Relaxed surfaces of SP8Sn9 (I4/mmm)

Miller indices refer to the conventional cell with roughly a = 11.7 Å, c = 5.5 Å. A slab's termination, or an adsorbate's site, needn't be the most stable one. Unless it was free, the lattice is the bulk crystal's, which may come from another functional.

A (110) slab (16 P, 2 S and 18 Sn atoms), relaxed in PBEsol with the first 12 atoms held:
36
Lattice="5.5289 0 0 2.7645 8.2984 0 0 0 28.1318" pbc="T T F"
S 0 0 12.693
Sn 2.764 0 12.693
P 2.764 2.745 12.693
Sn 5.529 2.829 12.693
Sn 2.764 5.47 12.693
P 5.529 5.553 12.693
P 2.764 0 15.438
Sn 0 0 15.522
Sn 2.764 2.761 15.454
P 5.529 2.764 15.458
P 2.764 5.534 15.458
Sn 5.529 5.538 15.454
P 0 0 6.977
P 2.764 2.762 7.094
P 5.529 5.536 7.094
Sn 2.764 0 7.207
Sn 5.529 2.768 7.214
Sn 2.764 5.531 7.214
Sn 0 0 9.66
Sn 2.764 2.762 9.804
Sn 5.529 5.537 9.804
P 2.764 0 9.878
P 5.529 2.768 9.881
P 2.764 5.53 9.881
Sn 2.764 0 18.22
P 0 0 18.304
P 2.764 2.768 18.278
P 5.529 5.53 18.278
Sn 5.529 2.763 18.383
Sn 2.764 5.536 18.383
Sn 2.764 2.797 20.941
Sn 5.529 5.502 20.941
Sn 0 0 20.969
S 2.764 0 21.075
P 5.529 2.75 21.114
P 2.764 5.548 21.114

A (110) slab (16 P, 2 S and 18 Sn atoms), relaxed in PBEsol:
36
Lattice="5.5289 0 0 2.7645 8.2984 0 0 0 28.2358" pbc="T T F"
P 2.764 0 7.111
P 5.529 2.776 7.132
P 2.764 5.523 7.132
Sn 0 0 7.206
Sn 2.764 2.756 7.287
Sn 5.529 5.542 7.287
Sn 2.764 0 9.825
Sn 5.529 2.826 9.847
Sn 2.764 5.472 9.847
S 0 0 9.856
P 2.764 2.733 9.953
P 5.529 5.566 9.953
P 2.764 0 12.678
P 5.529 2.76 12.725
P 2.764 5.538 12.725
Sn 2.764 2.762 12.767
Sn 5.529 5.537 12.767
Sn 0 0 12.858
Sn 2.764 0 15.378
P 2.764 2.76 15.511
Sn 5.529 2.762 15.468
Sn 2.764 5.537 15.468
P 5.529 5.538 15.511
P 0 0 15.557
P 5.529 2.733 18.283
P 2.764 5.566 18.283
Sn 0 0 18.411
S 2.764 0 18.379
Sn 2.764 2.826 18.389
Sn 5.529 5.472 18.389
Sn 5.529 2.756 20.949
Sn 2.764 5.542 20.949
Sn 2.764 0 21.03
P 0 0 21.125
P 2.764 2.776 21.103
P 5.529 5.523 21.103

A (210) slab (32 P, 4 S and 36 Sn atoms), relaxed in PBEsol with the first 25 atoms held:
72
Lattice="5.5289 0 0 0 26.2418 0 0 0 23.9681" pbc="T T F"
Sn 2.764 8.767 9.883
Sn 0 6.126 10.691
P 2.764 6.124 10.696
Sn 0 14.877 10.702
P 2.764 14.873 10.699
Sn 0 23.558 10.718
P 2.764 23.638 10.692
P 0 3.497 11.572
Sn 2.764 3.492 11.57
P 0 12.245 11.575
Sn 2.764 12.243 11.58
P 0 20.973 11.58
Sn 2.764 21.053 11.553
P 2.764 0.868 12.428
Sn 0 9.602 12.388
Sn 0 18.369 12.448
S 2.764 18.369 12.448
Sn 0 0.895 12.507
P 2.764 9.629 12.468
P 0 7 13.324
Sn 2.764 7.005 13.326
Sn 2.764 15.686 13.342
P 0 15.765 13.316
P 0 24.494 13.32
Sn 2.764 24.496 13.316
P 2.764 16.398 6.974
P 2.764 25.215 7.087
Sn 0 7.889 7.176
Sn 0 25.182 7.242
Sn 0 16.417 7.266
S 2.764 7.794 7.391
P 0 5.33 8.098
P 0 22.698 8.138
Sn 2.764 5.324 8.18
P 0 13.94 8.162
Sn 2.764 14.039 8.187
Sn 2.764 22.801 8.18
P 2.764 2.622 9.032
Sn 0 2.809 9.036
P 2.764 20.103 9.032
P 2.764 11.339 9.061
Sn 0 11.39 9.105
Sn 0 20.153 9.104
Sn 2.764 17.431 9.382
Sn 2.764 26.228 9.533
P 0 8.72 9.746
P 0 17.472 9.721
S 0 26.189 9.69
P 2.764 13.152 14.248
P 2.764 4.382 14.273
P 2.764 21.876 14.252
Sn 0 13.141 14.415
Sn 0 4.354 14.487
Sn 0 21.855 14.482
Sn 2.764 1.693 14.918
Sn 2.764 19.192 14.933
P 0 1.73 15.032
Sn 2.764 10.442 15.036
S 0 10.522 14.958
P 0 19.232 15.002
Sn 0 16.524 15.844
Sn 0 25.265 15.843
Sn 0 7.641 15.894
P 2.764 7.861 15.897
P 2.764 16.649 15.875
P 2.764 25.377 15.865
Sn 2.764 5.348 16.746
Sn 2.764 14.138 16.708
Sn 2.764 22.871 16.724
P 0 14.083 16.882
P 0 22.841 16.921
P 0 5.228 16.953

A (112) slab (32 P, 4 S and 36 Sn atoms), relaxed in PBEsol:
72
Lattice="8.7467 0 0 0 16.5968 0 0 0 23.9364" pbc="T T F"
P 6.296 2.808 7.013
P 6.238 8.298 7.041
P 6.296 13.789 7.013
Sn 6.243 0 7.199
Sn 6.289 5.537 7.299
Sn 6.289 11.059 7.299
S 0.017 0 8.016
P 0.085 5.581 8.048
Sn 8.686 8.298 8.04
P 0.085 11.016 8.048
Sn 8.694 2.848 8.104
Sn 8.694 13.749 8.104
P 2.651 2.768 8.865
P 2.62 8.298 8.896
P 2.651 13.829 8.865
Sn 2.669 0 9.043
Sn 2.607 5.541 9.084
Sn 2.607 11.056 9.084
Sn 5.301 2.765 9.461
Sn 5.215 8.298 9.466
Sn 5.301 13.832 9.461
P 5.333 0 9.7
P 5.286 5.546 9.759
P 5.286 11.051 9.759
Sn 7.907 0 10.629
P 7.895 2.742 10.616
Sn 7.938 5.482 10.609
S 7.91 8.298 10.614
Sn 7.938 11.115 10.609
P 7.895 13.855 10.616
Sn 1.776 2.761 11.402
Sn 1.839 8.298 11.444
Sn 1.776 13.836 11.402
P 1.741 0 11.51
P 1.767 5.534 11.574
P 1.767 11.062 11.574
P 4.359 2.764 12.363
P 4.385 8.298 12.426
P 4.359 13.833 12.363
Sn 4.287 0 12.493
Sn 4.349 5.537 12.535
Sn 4.349 11.059 12.535
S 6.962 0 13.322
Sn 6.934 2.816 13.328
P 6.977 5.557 13.32
Sn 6.965 8.298 13.308
P 6.977 11.04 13.32
Sn 6.934 13.781 13.328
P 0.84 2.753 14.177
P 0.793 8.298 14.236
P 0.84 13.844 14.177
Sn 0.91 0 14.47
Sn 0.824 5.534 14.475
Sn 0.824 11.063 14.475
Sn 3.518 2.758 14.852
Sn 3.457 8.298 14.893
Sn 3.518 13.839 14.852
P 3.505 0 15.04
P 3.475 5.53 15.071
P 3.475 11.066 15.071
Sn 6.178 5.45 15.833
Sn 6.178 11.146 15.833
Sn 6.187 0 15.896
P 6.041 2.717 15.888
S 6.108 8.298 15.921
P 6.041 13.88 15.888
Sn 8.583 2.761 16.638
Sn 8.583 13.836 16.638
Sn 8.63 8.298 16.738
P 8.635 0 16.896
P 8.576 5.49 16.924
P 8.576 11.107 16.924
